Relaxed structures from a DFT study of these cases:
- Al on In's site with added H near the interface of amorphous Al2O3 on amorphous In3GaZn2O8
- Al on In's site near the interface of amorphous Al2O3 on amorphous In3GaZn2O8

They can include metastable forms and reference structures, such as a clean host or a free molecule. Learned potentials proposed many of the starting structures, and made any amorphous part.

A periodic cell (Al52Ga10HIn30O158Zn20, charge -1), relaxed in r2SCAN:
271
Lattice="11 0 0 0 11 0 0 0 26.1985" pbc="T T T"
O 7.536 9.469 0.249
O 0.321 10.071 0.204
In 8.21 3.515 0.393
O 5.502 7.156 0.6
In 2.518 3.703 0.655
Zn 6.945 0.25 0.796
Zn 3.591 0.305 0.771
O 9.192 5.198 0.934
Ga 5.686 5.26 1.03
O 5.94 3.177 1.142
In 3.43 7.447 1.109
O 1.286 7.735 1.148
In 9.388 9.102 1.107
O 3.812 5.202 1.404
In 0.06 6.019 1.41
O 9.133 2.195 1.665
Zn 0.012 2.285 1.654
O 3.245 9.655 1.748
O 3.257 1.991 1.91
Zn 1.3 9.713 1.992
O 0.995 3.876 2.248
O 5.853 0.1 2.391
O 9.451 7.459 2.4
O 0.83 0.695 2.64
O 8.864 10.494 2.61
O 6.484 5.635 2.725
Zn 8.415 5.724 2.654
In 5.299 2.088 2.79
O 3.918 7.242 3.166
Zn 4.115 5.171 3.407
Ga 2.321 1.484 3.486
Zn 8.847 2.698 3.495
O 0.581 6.451 3.565
In 4.26 9.428 3.582
O 0.236 9.345 3.686
Ga 10.279 10.975 3.696
O 7.138 1.945 3.922
O 9.368 4.501 3.914
Ga 10.209 7.645 4.139
In 7.26 10.692 4.144
O 4.698 3.506 4.191
O 6.152 8.916 4.169
O 3.609 0.373 4.26
In 0.621 4.368 4.27
Zn 2.3 7.085 4.322
O 10.038 1.536 4.6
In 6.401 6.888 4.559
O 2.642 5.25 4.801
O 1.78 2.531 4.893
O 8.52 7.146 4.99
O 2.953 8.694 5.231
Zn 1.156 9.357 5.459
O 8.967 10.193 5.511
In 6.326 2.863 5.617
O 6.806 4.989 5.642
O 6.373 0.444 5.982
In 8.912 5 5.983
O 10.878 7.924 5.952
Zn 4.337 0.489 6.051
In 3.175 3.853 6.151
O -0.001 4.776 6.176
O 5.181 6.969 6.282
In 9.224 1.087 6.502
Zn 1.188 1.581 6.574
O 4.554 2.359 6.612
O 8.13 2.96 6.736
In 8.92 8.403 6.85
O 1.09 10.646 6.84
In 3.898 8.267 7.165
Zn 5.863 5.492 7.306
Zn 0.337 6.357 7.298
O 10.65 2.023 7.603
O 9.249 6.402 7.614
O 4.297 10.317 7.625
O 2.173 2.84 7.706
O 1.852 7.84 7.912
O 7.213 8.77 8.01
In 6.443 10.772 8.023
O 4.179 4.728 8.064
Ga 0.959 9.501 8.255
O 8.386 0.552 8.367
H 0.691 5.314 8.621
In 4.026 2.584 8.71
O 10.2 9.152 8.813
O 5.974 1.731 8.896
In 7.8 2.788 8.851
O 6.809 4.839 8.906
In 0.421 3.388 8.966
Zn 8.604 5.633 9.253
O 4.412 8.058 9.286
O 9.393 3.905 9.723
Zn 2.29 7.457 9.807
O 1.791 9.8 9.868
In 3.928 10.133 9.893
O 3.311 1.131 10.03
In 4.871 5.215 10.045
In 6.598 8.208 9.955
In 9.345 0.127 10.151
O 6.061 10.249 10.207
O 10.812 1.533 10.418
O 1.904 3.708 10.435
O 8.544 7.222 10.433
Ga 10.196 8.085 10.387
Zn 1.468 0.641 10.582
O 4.705 3.269 10.738
O 0.606 7.031 10.798
Zn 5.995 1.636 10.916
O 7.974 1.667 10.874
O 3.249 6.299 11.054
O 6.062 6.501 11.173
O 9.858 9.56 11.538
Ga 3.074 2.74 11.584
In 9.342 2.938 11.774
In 1.484 5.297 11.86
O 3.749 9.537 12.017
Zn 7.924 6.351 12.143
O 2.135 1.29 12.332
In 4.513 7.49 12.286
O 10.861 4.073 12.454
O 8.025 4.509 12.626
O 5.311 1.254 12.689
O 6.273 8.604 12.652
Zn 5.53 10.37 12.766
O 2.94 4.071 12.873
O 10.04 1.422 13.309
Ga 9.936 8.972 13.299
O 8.721 7.564 13.503
Ga 0.861 1.447 13.598
In 2.457 9.477 13.629
O 0.629 8.389 13.768
O 3.422 7.541 13.999
O 0.966 5.65 14.094
Ga 5.9 2.059 14.204
Al 10.977 4.23 14.183
O 5.704 3.908 14.251
Al 7.551 4.199 14.289
Zn 3.875 4.516 14.37
O 7.703 2.407 14.513
In 7.146 8.526 14.56
O 1.316 10.953 14.579
O 6.349 10.464 14.665
O 0.942 2.876 14.751
O 9.403 9.924 14.823
Al 0.763 7.099 14.974
O 9.48 4.472 15.121
In 9.166 1.079 15.209
O 7.299 5.694 15.364
O 3.076 9.401 15.718
Al 3.65 7.653 15.842
O 5.243 1.579 15.93
O 4.051 5.78 15.901
O 10.218 7.258 15.883
O 5.628 7.689 15.925
Al 8.974 5.985 15.981
Al 6.149 0.073 16.281
O 3.006 3.538 16.3
O 1.936 6.922 16.251
Al 9.765 8.966 16.31
Al 1.824 10.532 16.262
Al 5.774 5.86 16.38
Al 1.238 2.65 16.508
O 8.081 8.46 16.622
O 10.401 2.058 16.711
Al 2.375 5.21 16.684
O 7.833 0.393 16.79
O 2.068 1.148 16.882
O 0.284 9.736 16.938
Al 4.536 2.877 16.953
O 0.647 4.332 17.04
O 5.726 4.193 17.223
Al 9.775 3.607 17.346
O 5.494 9.861 17.388
Al 6.53 8.288 17.477
O 8.884 5.192 17.57
O 8.034 2.903 17.802
O 3.865 7.766 17.868
O 6.604 6.426 17.96
Al 7.254 4.468 18.112
O 2.583 10.271 18.227
Al 7.907 1.248 18.33
Al 4.082 9.422 18.337
O 2.539 5.322 18.445
O 4.199 2.05 18.454
Al 2.536 1.152 18.71
Al 0.824 9.644 18.674
O 1.425 2.595 18.802
Al 2.694 6.985 18.935
Al 1.085 4.397 19.062
O 6.458 0.637 19.16
O 10.188 3.519 19.16
O 1.312 8.024 19.162
O 6.803 8.575 19.238
O 10.133 9.121 19.271
O 9.307 0.912 19.365
O 0.023 5.786 19.438
Al 10.868 1.879 19.516
O 0.766 0.233 19.557
Al 7.185 6.842 19.684
O 7.47 4.766 19.868
Al 9.412 5.065 19.925
Al 10.639 7.467 19.904
Al 5.06 1.581 19.965
O 8.897 6.838 20.03
O 4.506 9.398 20.135
Al 6.353 10.032 20.276
Al 9.451 10.382 20.259
O 3.327 0.921 20.402
O 3.395 6.816 20.547
O 1.797 4.343 20.899
O 5.898 6.429 20.861
O 5.885 2.871 20.963
O 7.942 10.237 21.066
O 0.401 1.932 21.267
Al 6.105 4.673 21.309
Al 4.789 7.801 21.295
O 5.542 0.402 21.378
Al 0.919 0.221 21.464
O 2.046 9.853 21.541
Al 3.762 10.52 21.473
O 9.808 4.66 21.614
Al 2.904 5.527 21.635
O 0.115 7.461 21.622
O 10.378 10.428 21.738
O 6.128 8.817 21.968
Al 1.327 3.126 22.086
O 4.322 4.602 22.195
Al 6.471 1.712 22.301
Al 1.664 8.183 22.389
Al 0.069 5.781 22.518
O 3.584 8.293 22.587
O 8.134 2.309 22.679
Al 7.514 9.598 22.652
O 7.145 4.876 22.822
O 1.845 6.325 22.803
O 2.722 2.436 22.994
Al 8.789 4.121 22.966
O 0.592 4.064 23.342
O 3.946 10.934 23.284
O 0.984 0.445 23.426
Al 10.398 10.004 23.43
Al 4.097 3.427 23.508
O 8.927 8.907 23.469
O 6.984 0.098 23.56
O 5.541 2.412 23.677
O 9.757 5.902 23.751
Al 2.619 0.882 23.877
O 0.702 8.828 23.859
O 4.942 6.431 24.067
Al 6.492 5.764 24.231
Al 4.087 7.903 24.216
Al 8.514 1.526 24.252
Al 5.371 10.798 24.343
Al 9.182 7.386 24.424
O 9.793 0.33 24.558
O 9.305 3.357 24.59
O 7.488 7.117 24.846
O 5.333 9.096 24.817
Al 0.03 3.839 24.979
O 3.947 3.382 25.291
O 2.759 8.045 25.345
Al 0.501 0.599 25.352
O 2.32 0.611 25.551
O 7.41 1.788 25.631
Al 5.63 2.581 25.584
O 6.525 4.597 25.562
Al 0.966 8.419 25.627
O 5.14 0.761 25.815
O 10.208 7.782 25.792
Al 6.492 8.216 25.839
O 0.424 2.316 25.869
O 0.978 4.949 25.974

A periodic cell (Al52Ga10HIn30O158Zn20, charge -1), relaxed in r2SCAN:
271
Lattice="11 0 0 0 11 0 0 0 26.1985" pbc="T T T"
O 7.53 9.49 0.233
O 0.323 10.077 0.192
In 8.213 3.546 0.392
O 5.514 7.169 0.616
In 2.526 3.734 0.663
Zn 3.6 0.338 0.777
Zn 6.984 0.274 0.826
O 9.193 5.208 1.004
O 5.941 3.204 1.15
Ga 5.698 5.277 1.058
In 3.431 7.46 1.101
O 1.284 7.736 1.146
In 9.388 9.122 1.077
O 3.821 5.221 1.419
In 0.069 6.02 1.429
O 9.139 2.248 1.68
Zn 0.018 2.342 1.656
O 3.248 9.678 1.735
O 3.263 2.032 1.913
Zn 1.307 9.754 1.966
O 0.995 3.933 2.27
O 5.848 0.141 2.397
O 9.425 7.493 2.384
O 8.832 10.551 2.537
O 0.831 0.742 2.614
Zn 8.425 5.743 2.722
In 5.297 2.135 2.806
O 6.493 5.651 2.762
O 3.893 7.267 3.153
Zn 4.101 5.212 3.433
Ga 2.312 1.521 3.478
Zn 8.848 2.749 3.505
Ga 10.24 0.024 3.641
O 0.55 6.481 3.594
O 0.213 9.399 3.62
In 4.244 9.444 3.577
O 7.136 2.009 3.922
O 9.405 4.525 4.014
Ga 10.179 7.707 4.093
In 7.23 10.729 4.115
O 3.599 0.403 4.243
O 4.712 3.561 4.214
O 6.129 8.943 4.203
In 0.625 4.397 4.324
Zn 2.287 7.106 4.313
O 10.057 1.579 4.571
In 6.378 6.901 4.596
O 2.61 5.266 4.815
O 1.789 2.566 4.896
O 8.511 7.148 4.98
O 2.889 8.741 5.19
Zn 1.126 9.478 5.385
O 8.97 10.232 5.396
In 6.325 2.92 5.636
O 6.834 5.041 5.758
O 10.823 8.06 5.877
Zn 4.344 0.52 6.025
O 6.395 0.516 5.965
In 8.947 4.987 6.081
O 4.942 6.861 6.129
In 3.175 3.914 6.21
O 0.09 4.834 6.306
In 9.176 1.08 6.44
Zn 1.211 1.579 6.531
O 4.541 2.38 6.613
O 8.148 2.958 6.731
In 8.905 8.423 6.785
O 1.131 10.645 6.863
Zn 0.356 6.547 7.099
In 3.837 8.267 7.102
Zn 5.846 5.569 7.37
O 10.638 1.983 7.506
O 4.292 10.311 7.558
O 2.148 2.835 7.732
O 9.334 6.417 7.664
O 7.206 8.851 7.805
O 1.725 7.758 7.854
In 6.425 10.779 7.99
O 4.201 4.687 8.096
Ga 0.917 9.47 8.241
O 8.391 0.558 8.356
H 6.2 6.669 8.556
In 4.022 2.541 8.711
O 10.155 9.15 8.806
In 7.837 2.678 8.864
O 5.937 1.64 8.951
O 6.883 4.548 9.045
In 0.407 3.002 9.099
O 4.186 8.098 9.22
Zn 8.592 5.527 9.255
O 9.511 3.817 9.719
In 6.545 8.05 9.699
Zn 2.313 7.478 9.81
O 1.782 9.682 9.852
In 3.949 10.127 9.864
O 3.24 1.087 10.008
In 4.95 5.158 10.068
O 6.093 10.064 10.127
In 9.279 0.011 10.155
Ga 10.162 8.001 10.335
O 10.83 1.334 10.398
O 1.85 3.705 10.405
O 8.52 7.151 10.393
O 0.573 6.895 10.626
Zn 1.474 0.431 10.684
O 4.649 3.223 10.752
O 7.979 1.611 10.899
Zn 5.991 1.691 10.953
O 3.253 6.255 11.057
O 6.037 6.493 11.22
O 9.865 9.471 11.522
Ga 3.01 2.718 11.568
In 9.286 2.928 11.823
In 1.465 5.286 11.847
O 3.732 9.537 12.001
Zn 7.86 6.378 12.141
O 2.107 1.266 12.338
In 4.495 7.477 12.286
O 10.87 3.997 12.457
O 8.011 4.509 12.633
O 5.325 1.214 12.694
O 6.217 8.572 12.765
Zn 5.532 10.337 12.776
O 2.891 4.03 12.872
O 10.025 1.392 13.317
Ga 9.92 8.929 13.297
O 8.702 7.535 13.519
Ga 0.843 1.435 13.618
In 2.461 9.47 13.635
O 0.627 8.374 13.743
O 3.39 7.535 14.001
O 0.933 5.648 14.053
Ga 5.907 2.005 14.225
O 5.684 3.859 14.243
Al 10.974 4.211 14.183
Al 7.517 4.184 14.289
Zn 3.86 4.471 14.358
O 7.706 2.396 14.512
In 7.15 8.54 14.598
O 1.314 10.939 14.588
O 6.382 10.507 14.689
O 0.938 2.863 14.767
O 9.401 9.899 14.822
Al 0.764 7.088 14.956
O 9.487 4.454 15.136
In 9.158 1.058 15.223
O 7.286 5.667 15.371
O 3.08 9.395 15.727
Al 3.644 7.642 15.837
O 4.049 5.767 15.884
O 10.219 7.248 15.873
O 5.623 7.683 15.945
O 5.247 1.573 15.96
Al 8.97 5.975 15.97
O 1.93 6.904 16.239
Al 6.159 0.074 16.316
O 3.005 3.529 16.303
Al 9.77 8.951 16.314
Al 1.826 10.523 16.27
Al 5.764 5.856 16.388
Al 1.234 2.642 16.527
O 8.085 8.449 16.64
O 10.397 2.05 16.723
Al 2.378 5.202 16.686
O 7.847 0.385 16.818
O 2.068 1.139 16.889
O 0.284 9.726 16.943
Al 4.533 2.876 16.967
O 0.648 4.331 17.04
O 5.718 4.194 17.236
Al 9.772 3.613 17.333
O 5.497 9.852 17.402
Al 6.528 8.277 17.492
O 8.882 5.198 17.57
O 8.03 2.908 17.803
O 3.856 7.758 17.87
O 6.602 6.42 17.971
Al 7.253 4.475 18.115
O 2.583 10.265 18.235
Al 7.91 1.259 18.346
Al 4.079 9.413 18.341
O 2.54 5.319 18.446
O 4.191 2.05 18.468
Al 2.531 1.146 18.719
Al 0.822 9.644 18.68
O 1.424 2.597 18.795
Al 2.688 6.981 18.94
Al 1.082 4.398 19.06
O 6.455 0.643 19.165
O 10.188 3.524 19.155
O 1.308 8.023 19.166
O 6.803 8.571 19.251
O 10.132 9.126 19.28
O 9.307 0.921 19.382
O 0.025 5.789 19.442
Al 10.867 1.885 19.515
O 0.77 0.238 19.554
Al 7.186 6.838 19.695
O 7.471 4.768 19.873
Al 9.414 5.065 19.924
Al 10.637 7.469 19.907
Al 5.055 1.583 19.975
O 8.899 6.839 20.033
O 4.507 9.398 20.14
Al 6.351 10.034 20.281
Al 9.45 10.387 20.267
O 3.321 0.921 20.416
O 3.396 6.818 20.549
O 1.8 4.346 20.898
O 5.898 6.431 20.87
O 5.883 2.874 20.972
O 7.939 10.244 21.071
O 0.407 1.938 21.265
Al 6.105 4.675 21.316
Al 4.791 7.805 21.296
O 5.541 0.405 21.384
Al 0.924 0.228 21.462
O 2.043 9.855 21.543
Al 3.762 10.517 21.483
O 9.808 4.663 21.615
Al 2.904 5.53 21.638
O 0.112 7.465 21.624
O 10.381 10.44 21.741
O 6.128 8.822 21.975
Al 1.331 3.131 22.087
O 4.324 4.609 22.201
Al 6.471 1.717 22.31
Al 1.661 8.187 22.389
Al 0.067 5.786 22.516
O 3.584 8.302 22.585
O 8.133 2.319 22.689
Al 7.511 9.609 22.658
O 7.144 4.884 22.828
O 1.845 6.331 22.803
O 2.724 2.445 23.003
Al 8.788 4.133 22.97
O 0.594 4.071 23.34
O 3.947 10.94 23.294
O 0.987 0.451 23.431
Al 10.403 10.018 23.433
Al 4.099 3.437 23.516
O 8.93 8.922 23.468
O 6.984 0.109 23.568
O 5.544 2.423 23.686
O 9.753 5.91 23.747
Al 2.622 0.891 23.883
O 0.703 8.833 23.857
O 4.941 6.441 24.077
Al 6.492 5.777 24.237
Al 4.087 7.915 24.214
Al 8.511 1.535 24.262
Al 9.181 7.398 24.415
Al 5.371 10.81 24.358
O 9.794 0.343 24.563
O 9.306 3.377 24.598
O 7.488 7.133 24.843
O 5.327 9.106 24.823
Al 0.036 3.845 24.977
O 3.953 3.402 25.298
O 2.757 8.05 25.342
Al 0.503 0.613 25.356
O 2.322 0.629 25.558
O 7.417 1.804 25.646
Al 5.632 2.594 25.595
O 6.537 4.62 25.575
Al 0.964 8.417 25.623
O 5.144 0.78 25.823
O 10.206 7.788 25.784
Al 6.491 8.228 25.841
O 0.42 2.329 25.872
O 0.976 4.957 25.975

A periodic cell (Al52Ga10HIn30O158Zn20, net moment 1 μB), relaxed in r2SCAN:
271
Lattice="11 0 0 0 11 0 0 0 26.1985" pbc="T T T"
O 0.326 10.069 0.214
O 7.537 9.47 0.254
In 8.234 3.511 0.394
In 2.542 3.734 0.646
O 5.533 7.159 0.628
Zn 6.925 0.236 0.807
Zn 3.588 0.326 0.774
O 9.212 5.181 0.999
Ga 5.718 5.264 1.049
In 3.459 7.452 1.111
In 9.39 9.106 1.096
O 5.959 3.186 1.154
O 1.309 7.737 1.162
O 3.839 5.213 1.419
In 0.074 6.035 1.406
Zn 0.036 2.369 1.632
O 9.164 2.223 1.702
O 3.263 9.668 1.748
O 3.28 2.02 1.912
Zn 1.324 9.709 1.977
O 1.027 3.936 2.257
O 5.851 0.101 2.427
O 9.447 7.477 2.414
O 0.855 0.752 2.595
O 8.861 10.505 2.598
Zn 8.444 5.722 2.705
In 5.32 2.106 2.796
O 6.513 5.629 2.756
O 3.939 7.256 3.175
Zn 4.122 5.179 3.42
Ga 2.336 1.527 3.477
Zn 8.864 2.716 3.527
Ga 10.321 0.052 3.571
O 0.581 6.49 3.594
In 4.282 9.456 3.576
O 0.24 9.4 3.67
O 7.153 1.961 3.938
O 9.426 4.5 3.998
Ga 10.202 7.695 4.134
O 4.701 3.515 4.204
O 6.153 8.926 4.215
In 7.271 10.696 4.155
O 3.575 0.382 4.274
In 0.648 4.418 4.284
Zn 2.315 7.114 4.305
O 10.037 1.506 4.612
In 6.403 6.89 4.572
O 2.65 5.279 4.827
O 1.768 2.572 4.884
O 8.535 7.131 5.014
O 2.952 8.718 5.23
Zn 1.17 9.435 5.423
In 6.316 2.877 5.625
O 8.886 10.159 5.573
O 6.826 4.998 5.673
O 10.873 8 5.935
O 6.362 0.48 5.991
In 8.928 5.004 6.045
Zn 4.324 0.504 6.05
In 3.154 3.88 6.188
O 0.061 4.849 6.245
O 5.161 6.946 6.283
In 9.173 1.053 6.488
Zn 1.17 1.596 6.526
O 4.529 2.374 6.62
O 8.127 2.961 6.745
In 8.887 8.407 6.858
O 1.125 10.665 6.857
In 3.899 8.275 7.142
Zn 0.395 6.517 7.175
Zn 5.859 5.486 7.324
O 10.615 2.032 7.519
O 4.294 10.32 7.621
O 2.136 2.831 7.729
O 9.323 6.422 7.655
O 1.81 7.821 7.885
O 7.174 8.748 8.005
In 6.436 10.766 8.014
O 4.171 4.722 8.078
Ga 0.933 9.506 8.244
O 8.37 0.557 8.386
H 0.877 5.395 8.351
In 4.005 2.558 8.709
O 10.18 9.157 8.802
O 5.956 1.72 8.914
In 7.787 2.781 8.852
O 6.824 4.828 8.918
In 0.389 3.087 9.089
Zn 8.627 5.608 9.267
O 4.377 8.054 9.261
O 9.436 3.866 9.717
Zn 2.293 7.514 9.824
In 6.572 8.186 9.943
O 1.807 9.695 9.863
In 3.949 10.129 9.885
O 3.266 1.102 10.019
In 4.834 5.211 10.055
In 9.282 0.09 10.179
O 6.074 10.232 10.2
O 10.849 1.392 10.379
O 1.857 3.744 10.403
O 8.515 7.21 10.424
Ga 10.165 8.066 10.359
Zn 1.488 0.485 10.666
O 4.652 3.259 10.727
O 0.553 6.944 10.665
Zn 5.969 1.635 10.923
O 7.961 1.673 10.878
O 3.216 6.315 11.06
O 6.027 6.499 11.163
O 9.856 9.533 11.528
Ga 3.023 2.753 11.576
In 9.254 2.952 11.846
In 1.445 5.316 11.857
O 3.734 9.541 12.013
Zn 7.885 6.38 12.15
O 2.107 1.304 12.333
In 4.494 7.485 12.302
O 10.851 4.022 12.431
O 7.965 4.526 12.602
O 5.303 1.244 12.686
O 6.255 8.588 12.664
Zn 5.517 10.36 12.789
O 2.911 4.086 12.856
O 10.014 1.403 13.297
Ga 9.919 8.972 13.305
O 8.702 7.569 13.5
Ga 0.833 1.447 13.608
In 2.453 9.477 13.644
O 0.621 8.387 13.736
O 0.918 5.668 14.035
O 3.4 7.539 14.006
Ga 5.884 2.06 14.203
O 5.679 3.906 14.243
Al 10.957 4.231 14.16
Al 7.527 4.215 14.283
Zn 3.845 4.498 14.377
O 7.695 2.414 14.473
In 7.129 8.517 14.576
O 1.306 10.956 14.58
O 0.925 2.886 14.744
O 6.338 10.462 14.669
O 9.398 9.927 14.825
O 9.442 4.497 15.042
Al 0.746 7.1 14.954
In 9.139 1.08 15.212
O 7.274 5.709 15.351
O 3.059 9.398 15.721
O 5.233 1.581 15.926
O 4.038 5.779 15.904
O 10.201 7.261 15.864
Al 3.633 7.649 15.853
O 5.611 7.692 15.935
Al 8.962 5.979 15.956
O 1.915 6.906 16.23
Al 6.133 0.072 16.287
O 2.996 3.538 16.289
Al 9.755 8.966 16.315
Al 1.812 10.534 16.272
Al 5.76 5.863 16.386
Al 1.218 2.653 16.504
O 8.069 8.469 16.625
O 10.38 2.067 16.696
Al 2.363 5.207 16.694
O 7.817 0.401 16.791
O 2.049 1.153 16.884
O 0.274 9.733 16.942
Al 4.527 2.879 16.954
O 0.632 4.329 17.039
O 5.723 4.192 17.219
Al 9.764 3.594 17.386
O 5.482 9.86 17.394
O 8.874 5.177 17.537
Al 6.522 8.289 17.487
O 8.025 2.897 17.822
O 3.844 7.766 17.868
O 6.6 6.425 17.964
Al 7.248 4.469 18.113
O 2.575 10.273 18.224
Al 7.898 1.242 18.342
Al 4.072 9.421 18.347
O 2.53 5.321 18.45
O 4.192 2.05 18.454
Al 2.527 1.153 18.714
Al 0.816 9.64 18.68
O 1.413 2.594 18.811
Al 2.689 6.982 18.948
Al 1.085 4.394 19.081
O 6.45 0.631 19.169
O 10.178 3.514 19.183
O 1.307 8.021 19.168
O 6.799 8.573 19.246
O 10.128 9.116 19.278
O 9.305 0.906 19.369
Al 10.864 1.874 19.538
O 0.016 5.779 19.45
O 0.765 0.229 19.566
Al 7.185 6.841 19.69
O 7.472 4.769 19.87
Al 10.638 7.463 19.914
Al 5.054 1.581 19.968
Al 9.408 5.063 19.954
O 8.896 6.836 20.039
O 4.504 9.396 20.143
Al 6.352 10.029 20.288
Al 9.45 10.377 20.268
O 3.327 0.919 20.405
O 3.398 6.813 20.553
O 1.806 4.339 20.904
O 5.901 6.429 20.871
O 5.883 2.873 20.965
O 7.941 10.238 21.076
O 0.406 1.927 21.281
Al 6.106 4.675 21.317
Al 4.791 7.802 21.3
O 5.541 0.404 21.39
Al 0.921 0.214 21.47
Al 3.764 10.521 21.483
O 9.805 4.657 21.636
Al 2.909 5.525 21.645
O 0.118 7.456 21.63
O 2.05 9.851 21.554
O 10.38 10.423 21.746
O 6.129 8.82 21.977
Al 1.34 3.12 22.091
O 4.329 4.603 22.208
Al 6.47 1.718 22.298
Al 1.669 8.177 22.396
Al 0.076 5.777 22.532
O 3.589 8.286 22.594
O 8.135 2.299 22.689
Al 7.522 9.592 22.661
O 7.149 4.869 22.829
O 1.852 6.323 22.812
O 2.731 2.428 23.004
Al 8.784 4.097 22.975
O 0.607 4.062 23.341
O 3.95 10.929 23.298
O 0.983 0.436 23.44
Al 10.409 10.004 23.439
Al 4.106 3.422 23.515
O 8.938 8.905 23.48
O 7.002 0.095 23.581
O 5.551 2.407 23.688
O 9.785 5.899 23.779
Al 2.619 0.875 23.885
O 0.708 8.82 23.87
O 4.956 6.431 24.097
Al 6.507 5.761 24.241
Al 4.096 7.903 24.221
Al 8.489 1.484 24.255
Al 9.2 7.385 24.432
Al 5.377 10.798 24.352
O 9.794 0.322 24.574
O 9.305 3.361 24.601
O 5.341 9.095 24.826
O 7.505 7.113 24.854
Al 0.032 3.851 24.972
O 3.967 3.39 25.299
Al 0.498 0.606 25.362
O 2.772 8.045 25.356
O 2.318 0.618 25.561
Al 5.646 2.586 25.594
O 6.55 4.598 25.577
Al 0.98 8.415 25.632
O 7.42 1.782 25.654
O 5.151 0.761 25.83
O 10.222 7.77 25.812
Al 6.503 8.211 25.839
O 0.427 2.329 25.865
O 0.985 4.956 25.972
